Relaxed structures from a DFT study of Mg on Si's site next to a vacancy of O in SiO2 (P3221)

They can include metastable forms and reference structures, such as a clean host or a free molecule. Learned potentials proposed many of the starting structures, and made any amorphous part.

A periodic cell (MgO95Si47), relaxed in HSE06:
143
Lattice="-12.4556 4.3147 0 -2.4911 -12.9442 0 7.4733 4.3147 10.9336" pbc="T T T"
Mg -13.463 -6.523 0.024
Si -11.185 -2.121 0.004
Si -6.215 -1.975 0.05
Si -6.254 -10.688 0.061
Si -8.644 -6.418 0.069
O -2.269 -6.257 0.488
O -7.156 -6.13 0.641
O -12.284 2.57 0.7
O -7.312 2.61 0.704
O -4.907 -10.35 0.831
O -11.856 -6.075 0.786
O -9.797 -1.829 0.767
O -4.805 -1.751 0.792
O -4.718 -6.835 1.114
O -12.279 -2.623 1.074
O -7.29 -2.495 1.13
O -2.317 -2.51 1.06
O -4.878 1.723 1.098
O -9.785 1.834 1.058
O -2.383 -11.013 1.188
O -9.495 -7.015 1.294
Si -1.27 -6.651 1.711
Si -6.155 -6.592 1.818
Si -11.203 2.064 1.775
Si -6.268 2.093 1.811
Si -3.761 -10.858 1.87
Si -10.984 -6.706 1.908
Si -8.709 -2.287 1.864
Si -3.7 -2.274 1.851
O -1.787 -7.987 2.433
O -11.674 0.665 2.431
O -6.636 -7.956 2.52
O -4.18 -3.664 2.514
O -1.792 0.683 2.506
O -6.833 0.764 2.528
O -11.557 -8.084 2.619
O -9.157 -3.667 2.554
O -1.159 -5.419 2.76
O -6.04 -5.442 2.945
O 1.378 -1.135 2.934
O -6.053 3.219 2.946
O -3.507 -1.207 3.044
O -8.563 -1.142 3.005
O -3.712 -9.755 3.077
O -10.789 -5.697 3.164
Si -0.16 -4.393 3.508
Si -2.67 -8.663 3.611
Si -7.566 -8.649 3.639
Si -10.008 -4.423 3.702
Si -5.104 -4.339 3.656
Si -2.557 -0.066 3.681
Si -7.599 -0.044 3.676
Si -10.144 4.273 3.652
O -3.526 -7.484 4.29
O -11.105 -3.411 4.317
O -1.018 -3.293 4.318
O 1.412 1.095 4.339
O -8.473 -7.541 4.376
O -6.036 -3.236 4.372
O -3.49 0.966 4.496
O 0.77 -5.172 4.568
O -8.523 0.986 4.552
O -1.684 -9.315 4.72
O -6.532 -0.694 4.688
O -1.478 -0.735 4.698
O -4.135 3.539 4.719
O -4.176 -5.013 4.787
O -8.984 -4.943 4.845
O -9.426 3.473 4.905
Si 1.256 -6.496 5.341
Si -3.657 -6.388 5.448
Si -1.055 -2.112 5.409
Si 1.283 2.271 5.437
Si -8.594 -6.373 5.484
Si -6.1 -2.049 5.464
Si -3.65 2.213 5.491
Si -8.6 2.266 5.495
O -9.725 -1.917 5.929
O -7.193 2.789 6.041
O -2.224 -6.123 6.135
O 0.447 -1.967 6.086
O 2.712 2.518 6.141
O -7.173 -6.195 6.199
O -4.665 -1.849 6.164
O -2.285 2.498 6.285
O -4.686 -6.955 6.547
O 0.257 -6.842 6.556
O -2.102 -2.468 6.568
O -7.232 -2.366 6.57
O -4.787 1.8 6.578
O 0.229 1.814 6.576
O -7.23 6.138 6.56
O 3.008 -2.65 6.949
Si -8.712 -2.193 7.15
Si -6.188 2.224 7.192
Si -6.081 -6.652 7.289
Si -1.165 -6.561 7.262
Si -3.562 -2.315 7.262
Si 3.809 2.142 7.254
Si 1.336 -2.234 7.384
Si -1.162 2.055 7.356
O -6.995 0.923 7.745
O -3.931 -3.758 7.864
O -1.636 -7.894 8.029
O 3.323 -7.77 8.031
O -4.092 4.945 8.025
O 3.596 -5.159 8.071
O 0.917 -3.566 8.144
O -1.577 0.683 8.103
O 3.355 0.81 8.054
Si 3.94 -3.623 8.169
O -1.01 -5.353 8.318
O 1.485 -0.965 8.332
O 3.936 3.36 8.296
O -5.899 -5.489 8.354
O -3.448 -1.15 8.379
O -1.006 3.237 8.443
O -6.059 3.272 8.387
Si -5.051 -4.247 8.959
Si 2.374 -8.534 9.089
Si 2.37 0.147 9.133
Si -5.076 4.323 9.132
Si -0.114 4.385 9.138
Si -0.147 -4.298 9.153
Si -2.569 -0.052 9.16
O -5.986 -3.053 9.325
O 3.582 -3.018 9.587
O 1.42 -7.482 9.839
O -1.094 -3.177 9.789
O -3.542 1.071 9.794
O 1.401 1.229 9.808
O -6.017 5.436 9.805
O -1.068 5.514 9.775
O -4.222 -4.896 10.222
O 5.767 3.632 10.167
O 0.711 -5.008 10.3
O -1.707 -0.728 10.346
O 3.24 -0.566 10.29
O -4.21 3.568 10.255
O 0.784 3.722 10.31
Si 3.701 -2 10.864
Si 6.245 2.29 10.903
Si -1.249 6.676 10.891

A periodic cell (MgO95Si47), relaxed in HSE06:
143
Lattice="-12.4556 4.3147 0 -2.4911 -12.9442 0 7.4733 4.3147 10.9336" pbc="T T T"
Si -11.184 -2.094 0.011
Si -6.39 -10.704 0.111
Si -8.69 -6.394 0.087
Si -6.235 -1.958 0.078
O -2.285 -6.25 0.537
O -7.205 -6.111 0.669
O 0.119 -1.735 0.748
O -2.76 -10.7 0.778
O -9.788 -1.823 0.766
O -4.825 -1.71 0.813
O -7.455 2.727 0.756
O -12.04 -6.195 0.884
O -5.143 1.594 0.901
O -2.357 -2.552 0.99
O -9.861 1.814 1.027
O -4.755 -6.83 1.128
O -12.274 -2.579 1.089
O -5.298 -10.353 1.206
O -7.295 -2.479 1.174
O -9.572 -6.979 1.291
Si -1.263 -6.636 1.74
Si -6.185 -6.556 1.836
Si -3.692 -2.244 1.835
Si -11.24 2.065 1.799
Si -6.391 2.091 1.775
Si -3.872 -10.772 1.85
Si -8.728 -2.296 1.885
Si -11.051 -6.734 1.951
O -1.733 -7.986 2.464
O -9.192 -3.687 2.543
O -4.173 -3.607 2.544
O 0.761 -3.646 2.468
O -1.581 0.689 2.514
O -6.994 0.795 2.516
O -6.671 -7.895 2.569
O -9.025 4.821 2.712
O -1.172 -5.412 2.799
O -6.042 -5.387 2.935
O -5.996 3.173 2.898
O -3.407 -1.147 2.978
O 1.378 -1.13 2.952
O -3.634 -9.76 3.106
O -8.614 -1.177 3.055
O -10.859 -5.678 3.168
Si -0.172 -4.391 3.549
Si -7.59 -8.662 3.641
Si -2.624 -8.647 3.64
Si -2.447 -0.032 3.646
Si -10.032 -4.434 3.706
Si -5.1 -4.305 3.666
Si -7.664 -0.049 3.693
Si -10.145 4.255 3.707
O -3.498 -7.467 4.293
O -8.568 -7.612 4.385
O -11.092 -3.406 4.356
O -1.025 -3.291 4.362
O -6.037 -3.216 4.394
O -3.404 1.015 4.418
O 1.416 1.105 4.359
O 0.766 -5.17 4.599
O -8.58 0.952 4.609
O -6.529 -0.667 4.654
O -1.435 -0.724 4.713
O -4.151 3.549 4.729
O -1.652 -9.293 4.763
O -8.993 -4.988 4.817
O -4.166 -4.997 4.781
O -9.466 3.447 4.972
Si 1.265 -6.487 5.374
Si -3.634 -6.364 5.445
Si -1.044 -2.1 5.441
Si -8.619 -6.415 5.471
Si -6.096 -2.007 5.459
Si -8.622 2.241 5.54
Si -3.64 2.21 5.462
Si 1.291 2.277 5.466
O -9.719 -1.89 5.957
O -7.197 2.761 6.041
O -7.161 -6.274 6.116
O -2.202 -6.101 6.133
O 0.454 -1.973 6.127
O -4.657 -1.8 6.151
O 2.717 2.507 6.178
O -2.3 2.507 6.293
O -4.792 1.741 6.515
O -4.656 -6.929 6.551
O 0.27 -6.829 6.594
O -2.103 -2.427 6.595
O -7.222 -2.309 6.57
O 0.221 1.824 6.591
O -7.222 6.161 6.605
O 3.01 -2.651 7.003
Si -6.077 -6.642 7.246
Si -8.697 -2.168 7.169
Si -6.165 2.201 7.174
Si -1.162 -6.54 7.278
Si -3.574 -2.28 7.264
Si 3.818 2.172 7.299
Si 1.341 -2.223 7.43
Si -1.174 2.076 7.363
O -6.981 0.926 7.775
O -3.95 -3.726 7.851
O -1.639 -7.869 8.05
O 3.353 -7.767 8.023
O -4.043 4.966 8.026
O 3.603 -5.152 8.109
O -1.588 0.709 8.121
O 3.375 0.852 8.124
Si 3.956 -3.619 8.212
O 0.914 -3.54 8.208
O -5.965 -5.424 8.258
O -1.023 -5.323 8.327
O -5.993 3.269 8.346
O 3.931 3.417 8.315
O -3.473 -1.121 8.388
O 1.498 -0.937 8.352
O -1.025 3.271 8.436
Si -5.108 -4.212 8.91
Si 2.406 -8.5 9.102
Si -5.04 4.334 9.111
Si -0.131 4.407 9.146
Si -0.176 -4.276 9.186
Si -2.591 -0.024 9.166
Si 2.374 0.167 9.174
O -6.025 -3.004 9.267
O 3.594 -3.01 9.624
O -1.132 -3.153 9.806
O -3.569 1.094 9.8
O -5.99 5.443 9.776
O -1.073 5.544 9.781
O 1.525 -7.414 9.885
O 1.388 1.232 9.85
O -4.337 -4.894 10.187
O 5.787 3.631 10.157
O 0.653 -4.998 10.345
O 3.235 -0.559 10.328
O -4.191 3.595 10.257
O 0.744 3.72 10.318
O -1.75 -0.704 10.364
Mg -6.123 -2.173 10.902
Si 3.691 -1.994 10.901
Si 6.235 2.277 10.885
Si -1.332 6.705 10.88

A periodic cell (MgO95Si47, charge -1, net moment 1 μB), relaxed in HSE06:
143
Lattice="-12.4556 4.3147 0 -2.4911 -12.9442 0 7.4733 4.3147 10.9336" pbc="T T T"
Si -13.657 -6.406 0.015
Si -8.675 -6.364 0.012
Si -3.701 -6.368 0.012
Si -11.144 -2.081 0.012
Si -6.128 -2.061 0.017
Si -8.545 2.223 0.042
Mg -1.09 -1.849 0.113
O -11.737 2.4 0.46
O -4.71 -10.442 0.593
O -7.061 2.526 0.612
O -12.254 -6.081 0.742
O -7.252 -6.141 0.729
O -2.256 -6.119 0.669
O -9.726 -1.821 0.719
O -4.727 -1.816 0.738
O -2.261 -11.207 1.129
O -9.756 -6.816 1.117
O -12.229 -2.537 1.109
O -7.23 -2.527 1.105
O -4.753 -6.785 1.164
O -4.64 1.806 1.174
O -2.256 -2.67 1.29
O -9.397 1.709 1.309
Si -10.953 1.981 1.742
Si -3.712 -10.914 1.768
Si -1.2 -6.558 1.803
Si -11.171 -6.548 1.84
Si -8.637 -2.258 1.825
Si -6.095 2.056 1.815
Si -6.192 -6.586 1.861
Si -3.658 -2.322 1.87
O -1.694 -7.918 2.512
O -9.118 -3.618 2.542
O -11.551 0.65 2.472
O -6.617 0.7 2.509
O -1.755 0.697 2.494
O -6.649 -7.968 2.551
O -11.631 -7.912 2.552
O -4.319 -3.63 2.576
O -3.581 -9.726 2.863
O -11.019 -5.382 2.945
O -1.066 -5.387 2.891
O 1.522 -1.191 2.915
O -8.492 -1.096 2.931
O -6.121 -5.465 3.015
O -3.616 -1.13 2.999
O -6.035 3.206 2.952
Si -2.627 -8.657 3.599
Si -0.113 -4.266 3.555
Si -7.542 0.001 3.63
Si -2.659 -0.016 3.634
Si -10.071 4.264 3.625
Si -7.596 -8.639 3.673
Si -5.174 -4.352 3.703
Si -10.067 -4.294 3.655
O -1.035 -3.152 4.264
O 1.383 1.006 4.322
O -3.544 -7.573 4.359
O -8.527 -7.53 4.38
O -10.986 -3.175 4.356
O -8.465 1.091 4.371
O -3.57 1.1 4.369
O -6.116 -3.294 4.468
O -1.683 -9.396 4.676
O 0.753 -4.97 4.719
O -6.592 -0.712 4.726
O -4.194 -5.058 4.78
O -9.138 -5.007 4.76
O -1.68 -0.659 4.753
O -9.112 3.62 4.759
O -4.189 3.61 4.805
Si 1.301 -6.293 5.429
Si -1.194 -2.043 5.417
Si 1.285 2.194 5.404
Si -8.657 -6.358 5.488
Si -3.681 -6.414 5.473
Si -6.19 -2.066 5.503
Si -3.7 2.239 5.495
Si -8.651 2.253 5.469
O -9.729 -1.584 6.069
O 2.725 2.44 6.071
O -7.227 -6.099 6.184
O -2.261 -6.135 6.18
O -4.773 -1.845 6.234
O 0.216 -1.796 6.161
O -7.249 2.526 6.218
O -2.28 2.511 6.204
O -2.265 -2.543 6.521
O 0.226 1.784 6.549
O -4.749 -6.899 6.582
O 0.258 -6.778 6.563
O 2.709 -2.524 6.56
O -7.295 -2.428 6.613
O -4.766 1.77 6.616
O -7.234 6.157 6.617
Si -8.757 -2.16 7.226
Si -6.154 -6.565 7.294
Si -1.161 -6.555 7.287
Si -3.652 -2.293 7.303
Si 1.293 -2.243 7.272
Si -6.187 2.042 7.327
Si -1.174 2.062 7.289
Si 3.761 2.098 7.262
O 3.048 -7.829 7.751
O -1.619 -7.925 7.998
O 0.819 -3.588 8.02
O -6.694 0.691 8.039
O -1.641 0.707 8.02
O 3.328 0.729 8.003
O -4.186 5.03 8.01
O -4.074 -3.645 8.067
O 3.769 3.307 8.31
O -5.966 -5.406 8.385
O -1.046 -5.387 8.395
O 3.84 -5.391 8.415
O -3.487 -1.113 8.394
O 1.44 -1.062 8.361
O -6.033 3.202 8.443
O -1.004 3.227 8.387
Si 2.257 -8.524 8.997
Si -0.129 -4.283 9.126
Si -7.644 -0.021 9.138
Si -2.583 0 9.119
Si 2.381 0.019 9.096
Si -5.084 4.312 9.143
Si -0.059 4.315 9.112
Si -5.036 -4.352 9.165
O 1.282 -7.4 9.678
O -5.972 -3.233 9.839
O -1.09 -3.176 9.799
O -3.546 1.085 9.818
O 1.441 1.1 9.821
O -1.004 5.405 9.824
O 3.878 -3.242 9.862
O 5.756 3.837 10.02
O -6.708 -0.746 10.231
O 3.304 -0.711 10.198
O -4.127 3.603 10.228
O 0.861 3.613 10.23
O -4.12 -5.056 10.29
O 0.774 -4.934 10.292
O -1.656 -0.667 10.257
Si 1.296 -6.346 10.888

A periodic cell (MgO95Si47, charge -2), relaxed in HSE06:
143
Lattice="-12.4556 4.3147 0 -2.4911 -12.9442 0 7.4733 4.3147 10.9336" pbc="T T T"
Si -6.133 -10.665 0.014
Si -8.61 -6.388 0.044
Si -11.169 -2.12 0
O -11.88 -5.866 0.608
O -7.136 -6.103 0.652
O -2.242 -6.088 0.69
O -9.749 -1.832 0.712
O -4.765 -1.82 0.719
O -12.239 2.51 0.723
O -7.257 2.532 0.689
O -4.756 -10.396 0.76
O -12.229 -2.557 1.128
O -7.254 -2.532 1.101
O -2.271 -2.518 1.108
O -9.737 1.792 1.082
O -4.767 1.813 1.082
O -4.687 -6.836 1.156
O -2.224 -11.053 1.347
O -9.545 -6.855 1.26
Si -6.127 -6.573 1.817
Si -1.205 -6.596 1.812
Si -11.073 -6.503 1.769
Si -8.669 -2.268 1.825
Si -3.687 -2.271 1.832
Si -11.143 2.066 1.813
Si -6.18 2.078 1.794
Si -3.659 -10.857 1.885
O -11.647 -7.889 2.435
O -1.718 -7.953 2.505
O -6.652 -7.92 2.529
O -4.147 -3.64 2.547
O -11.613 0.689 2.517
O -6.651 0.708 2.504
O -9.125 -3.621 2.557
O -1.785 0.733 2.56
O -6.028 -5.418 2.945
O -1.042 -5.431 2.925
O -8.515 -1.09 2.917
O 1.465 -1.103 2.929
O -6.039 3.227 2.918
O -3.705 -9.691 3.046
O -3.583 -1.124 2.957
O -10.918 -5.502 3.063
Si -7.59 -8.623 3.636
Si -2.647 -8.645 3.634
Si -0.1 -4.326 3.622
Si -7.57 0.007 3.628
Si -10.045 4.358 3.566
Si -10.031 -4.339 3.689
Si -5.1 -4.316 3.663
Si -2.663 0.001 3.664
O -3.494 -7.471 4.342
O -6.038 -3.202 4.344
O -1.027 -3.212 4.322
O -8.508 1.103 4.338
O -8.523 -7.53 4.362
O -10.988 -3.236 4.376
O -3.627 1.045 4.425
O 1.471 1.084 4.363
O -1.688 -9.336 4.743
O 0.823 -5.027 4.741
O -6.62 -0.689 4.726
O -9.085 3.645 4.666
O -4.17 3.602 4.743
O -9.047 -4.969 4.808
O -4.195 -5.002 4.808
O -1.7 -0.705 4.753
Si -1.199 -2.064 5.447
Si -8.654 2.293 5.422
Si -8.641 -6.373 5.481
Si -3.68 -6.37 5.488
Si 1.313 -6.379 5.472
Si -6.175 -2.05 5.474
Si -3.721 2.248 5.495
Si 1.288 2.247 5.452
O -7.218 -6.178 6.198
O -2.275 -6.078 6.219
O -9.744 -1.777 6.19
O -4.754 -1.816 6.19
O 0.205 -1.773 6.177
O -2.291 2.491 6.2
O 2.685 2.53 6.208
O -7.253 2.555 6.165
O -2.265 -2.567 6.534
O -7.276 -2.495 6.545
O 2.692 -2.468 6.504
O -4.743 -6.944 6.552
O 0.215 -6.837 6.563
O -4.785 1.843 6.626
O 0.202 1.773 6.554
O -7.259 6.135 6.569
Si -6.146 -6.668 7.3
Si -1.186 -6.562 7.303
Si -3.679 -2.339 7.284
Si -8.661 -2.208 7.325
Si 1.301 -2.235 7.267
Si -6.235 2.034 7.316
Si -1.205 2.028 7.297
Si 3.784 2.08 7.297
O -4.1 -3.755 7.9
O -1.666 -7.932 8.002
O 3.302 -7.924 7.974
O 0.817 -3.595 7.981
O -6.714 0.67 7.963
O -1.671 0.671 8.027
O 3.334 0.712 8.021
O -4.174 4.904 7.975
O -5.961 -5.561 8.421
O -1.015 -5.419 8.421
O 3.881 -5.365 8.408
O -3.49 -1.184 8.398
O 1.456 -1.081 8.383
O -6.113 3.2 8.438
O -1.038 3.199 8.399
O 3.922 3.243 8.404
Si 2.393 -8.608 9.106
Si -5.137 -4.301 9.058
Si -0.085 -4.302 9.119
Si -2.6 -0.069 9.136
Si 2.386 0.004 9.12
Si -5.12 4.264 9.115
Si -0.119 4.315 9.11
Si -7.488 -0.086 9.262
O -6.095 -3.189 9.539
O 1.462 -7.517 9.834
O -1.03 -3.223 9.842
O 3.917 -3.172 9.768
O -3.543 1.049 9.816
O 1.429 1.114 9.797
O -6.014 5.401 9.827
O -1.056 5.417 9.807
O -4.17 -4.986 10.198
O 0.861 -4.992 10.22
O -1.632 -0.72 10.249
O -4.184 3.557 10.223
O 0.814 3.623 10.232
O 5.796 3.599 10.208
O 3.284 -0.675 10.269
Mg -6.151 -1.804 10.829
Si 3.808 -2.072 10.911
Si 1.293 2.252 10.928
Si 6.285 2.253 10.93
Si -1.208 6.608 10.898

A periodic cell (MgO95Si47), relaxed in DD-r2SCAN (41.7% exact exchange):
143
Lattice="-12.2604 4.2471 0 -2.4521 -12.7414 0 7.3562 4.2471 10.7833" pbc="T T T"
Mg -13.259 -6.385 0.035
Si -11 -2.049 -0.001
Si -6.1 -1.92 0.043
Si -6.112 -10.481 0.064
Si -8.503 -6.289 0.07
O -2.201 -6.145 0.46
O -7.013 -6.027 0.61
O -12.027 2.533 0.649
O -7.13 2.581 0.65
O -4.708 -10.21 0.734
O -11.627 -5.942 0.716
O -9.594 -1.783 0.708
O -4.676 -1.715 0.737
O -4.61 -6.73 1.127
O -12.047 -2.552 1.096
O -7.126 -2.459 1.143
O -2.22 -2.455 1.103
O -9.566 1.819 1.11
O -4.715 1.751 1.155
O -2.243 -10.906 1.315
O -9.323 -6.888 1.301
Si -1.243 -6.551 1.695
Si -6.051 -6.508 1.795
Si -8.557 -2.261 1.827
Si -3.629 -2.251 1.828
Si -11.007 2.021 1.761
Si -6.143 2.062 1.792
Si -3.667 -10.724 1.861
Si -10.82 -6.591 1.864
O -1.783 -7.886 2.373
O -4.133 -3.641 2.439
O -11.507 0.626 2.371
O -1.814 0.641 2.449
O -6.723 0.723 2.448
O -11.426 -7.957 2.531
O -6.557 -7.869 2.453
O -9.039 -3.633 2.479
O -1.172 -5.355 2.765
O -5.966 -5.393 2.94
O 1.323 -1.144 2.939
O -3.501 -1.217 3.043
O -8.443 -1.144 2.978
O -6.005 3.152 2.956
O -3.687 -9.62 3.053
O -10.674 -5.608 3.132
Si -0.193 -4.301 3.467
Si -7.485 -8.493 3.598
Si -2.661 -8.517 3.564
Si -9.899 -4.331 3.638
Si -5.045 -4.266 3.602
Si -2.58 -0.051 3.643
Si -7.499 -0.028 3.613
Si -10.019 4.229 3.598
O -3.505 -7.325 4.206
O -10.977 -3.29 4.203
O -1.046 -3.169 4.205
O -8.372 -7.356 4.282
O -5.963 -3.139 4.265
O 1.358 1.119 4.27
O -8.418 1.026 4.435
O -3.506 1.012 4.393
O 0.713 -5.02 4.572
O -1.688 -9.122 4.691
O -1.526 -0.664 4.698
O -6.457 -0.633 4.659
O -4.106 3.552 4.709
O -4.126 -4.885 4.754
O -8.9 -4.809 4.804
O -9.271 3.487 4.853
Si 1.231 -6.357 5.269
Si -1.06 -2.046 5.338
Si -3.59 -6.255 5.38
Si -8.454 -6.222 5.409
Si -6.003 -1.993 5.383
Si -3.594 2.221 5.425
Si -8.467 2.265 5.41
Si 1.276 2.272 5.375
O -9.544 -1.88 5.808
O -2.148 -6.013 6.025
O 0.443 -1.913 5.971
O 2.72 2.504 6.025
O -7.058 2.738 5.957
O -7.016 -6.052 6.066
O -4.567 -1.815 6.056
O -2.199 2.464 6.149
O -4.575 -6.823 6.502
O 0.291 -6.738 6.506
O -2.052 -2.459 6.512
O -7.098 -2.343 6.496
O -4.669 1.797 6.549
O 0.279 1.809 6.545
O -7.065 6.064 6.521
O 2.958 -2.606 6.843
Si -8.577 -2.183 7.043
Si -6.088 2.173 7.117
Si -5.991 -6.551 7.187
Si -1.139 -6.479 7.172
Si -3.513 -2.302 7.173
Si 3.761 2.091 7.163
Si 1.302 -2.211 7.265
Si -1.137 2.014 7.26
O -6.891 0.869 7.623
O -3.929 -3.726 7.752
O -1.649 -7.815 7.88
O 3.229 -7.695 7.88
O 3.279 0.744 7.888
O -4.087 4.84 7.853
O 3.507 -5.106 7.971
O 0.871 -3.547 7.983
O -1.58 0.642 7.955
Si 3.861 -3.584 8.051
O -5.857 -5.442 8.301
O -1.016 -5.322 8.271
O -3.419 -1.166 8.301
O 1.423 -0.985 8.25
O -6.018 3.194 8.325
O 3.838 3.252 8.255
O -1.041 3.16 8.375
Si -5.028 -4.182 8.863
Si 2.299 -8.397 8.978
Si -0.16 -4.229 9.038
Si -2.556 -0.046 9.038
Si 2.307 0.14 8.998
Si -5.038 4.272 9.003
Si -0.149 4.32 9.018
O -5.961 -2.994 9.205
O 3.514 -2.954 9.446
O -1.096 -3.095 9.636
O -3.514 1.093 9.632
O 1.367 1.25 9.635
O -5.955 5.408 9.638
O -1.077 5.469 9.622
O 1.353 -7.318 9.671
O -4.188 -4.778 10.127
O -4.16 3.567 10.134
O 5.653 3.639 10.088
O 0.716 -4.867 10.199
O -1.686 -0.671 10.228
O 3.172 -0.533 10.167
O 0.75 3.704 10.197
Si 3.655 -1.954 10.717
Si 6.166 2.293 10.764
Si -1.21 6.602 10.756

A periodic cell (MgO95Si47, charge -1, net moment 1 μB), relaxed in DD-r2SCAN (41.7% exact exchange):
143
Lattice="-12.2604 4.2471 0 -2.4521 -12.7414 0 7.3562 4.2471 10.7833" pbc="T T T"
Si -13.434 -6.286 0.008
Si -3.63 -6.251 0.008
Si -8.527 -6.238 0.007
Si -10.96 -2.022 0.009
Si -6.018 -2.01 0.017
Si -8.41 2.205 0.041
Mg -1.055 -1.777 0.126
O -11.517 2.405 0.45
O -4.609 -10.269 0.553
O -2.176 -6.034 0.624
O -6.924 2.477 0.58
O -12.017 -5.99 0.691
O -7.092 -6.035 0.674
O -9.527 -1.785 0.662
O -4.6 -1.8 0.686
O -2.192 -11.026 1.138
O -9.554 -6.714 1.136
O -11.989 -2.505 1.132
O -7.069 -2.487 1.131
O -4.636 -6.69 1.175
O -4.537 1.77 1.177
O -2.168 -2.65 1.298
O -9.229 1.678 1.31
Si -3.651 -10.764 1.737
Si -10.777 1.934 1.727
Si -10.983 -6.475 1.81
Si -6.084 -6.505 1.826
Si -1.167 -6.487 1.778
Si -3.579 -2.323 1.837
Si -8.494 -2.243 1.796
Si -5.994 1.994 1.789
O -1.685 -7.847 2.438
O -11.4 0.6 2.394
O -6.53 0.639 2.443
O -1.749 0.641 2.417
O -6.576 -7.881 2.472
O -11.468 -7.841 2.471
O -9.009 -3.602 2.461
O -4.259 -3.63 2.493
O -3.558 -9.616 2.859
O -1.072 -5.351 2.892
O -10.875 -5.346 2.94
O 1.478 -1.22 2.929
O -8.391 -1.117 2.927
O -5.966 3.11 2.943
O -6.047 -5.42 2.999
O -3.574 -1.163 2.982
Si -2.619 -8.522 3.547
Si -0.137 -4.204 3.503
Si -7.504 -8.509 3.617
Si -5.121 -4.284 3.643
Si -9.939 -4.232 3.599
Si -7.457 0.001 3.581
Si -2.64 -0.024 3.576
Si -9.935 4.197 3.579
O -3.521 -7.404 4.245
O -1.045 -3.077 4.18
O 1.347 1.041 4.223
O -8.422 -7.385 4.287
O -6.048 -3.189 4.342
O -10.845 -3.095 4.257
O -8.366 1.12 4.267
O -3.541 1.108 4.27
O -1.695 -9.203 4.661
O -9.013 -4.892 4.721
O 0.734 -4.85 4.682
O -6.527 -0.654 4.711
O -1.67 -0.616 4.713
O -8.99 3.612 4.737
O -4.165 -4.933 4.758
O -4.137 3.587 4.761
Si -1.158 -1.992 5.343
Si 1.278 2.187 5.334
Si -3.619 -6.291 5.392
Si -8.512 -6.241 5.409
Si 1.292 -6.177 5.351
Si -6.086 -2.015 5.423
Si -8.499 2.243 5.394
Si -3.624 2.22 5.411
O 0.267 -1.764 6.034
O -9.531 -1.579 5.957
O 2.726 2.424 5.959
O -7.072 -6.008 6.061
O -2.188 -6.038 6.053
O -4.654 -1.822 6.101
O -7.078 2.488 6.086
O -2.188 2.468 6.068
O -4.632 -6.805 6.521
O 0.292 -6.668 6.502
O -2.178 -2.496 6.474
O 2.722 -2.482 6.514
O 0.277 1.744 6.501
O -7.136 -2.416 6.556
O -4.636 1.745 6.562
O -7.081 6.062 6.561
Si -8.604 -2.163 7.127
Si -6.048 -6.493 7.192
Si -1.138 -6.472 7.185
Si -3.585 -2.28 7.201
Si 1.288 -2.232 7.172
Si -6.072 1.989 7.222
Si -1.141 2.001 7.186
Si 3.712 2.047 7.165
O 2.989 -7.756 7.622
O -1.621 -7.84 7.853
O -4.035 -3.634 7.914
O 0.784 -3.58 7.864
O -6.609 0.637 7.881
O -1.644 0.647 7.864
O 3.246 0.677 7.851
O -4.15 4.905 7.863
O 3.698 3.21 8.248
O -5.898 -5.37 8.305
O 3.76 -5.352 8.326
O -1.065 -5.337 8.312
O -3.471 -1.135 8.317
O 1.389 -1.093 8.29
O -1.013 3.13 8.31
O -5.968 3.111 8.364
Si 2.193 -8.382 8.884
Si -4.982 -4.29 9.038
Si -0.157 -4.215 8.995
Si -7.548 -0.022 9.003
Si -2.577 0.001 8.989
Si 2.315 0.016 8.972
Si -5.042 4.247 9.019
Si -0.087 4.244 8.989
O 1.226 -7.236 9.504
O -1.096 -3.081 9.621
O -3.518 1.117 9.638
O 1.388 1.12 9.649
O -5.905 -3.151 9.663
O 3.794 -3.152 9.679
O -1.021 5.351 9.657
O 5.633 3.853 9.951
O -6.619 -0.693 10.118
O 3.232 -0.657 10.096
O -1.663 -0.613 10.15
O -4.102 3.592 10.133
O 0.828 3.597 10.127
O -4.065 -4.936 10.178
O 0.734 -4.815 10.181
Si 1.277 -6.222 10.734
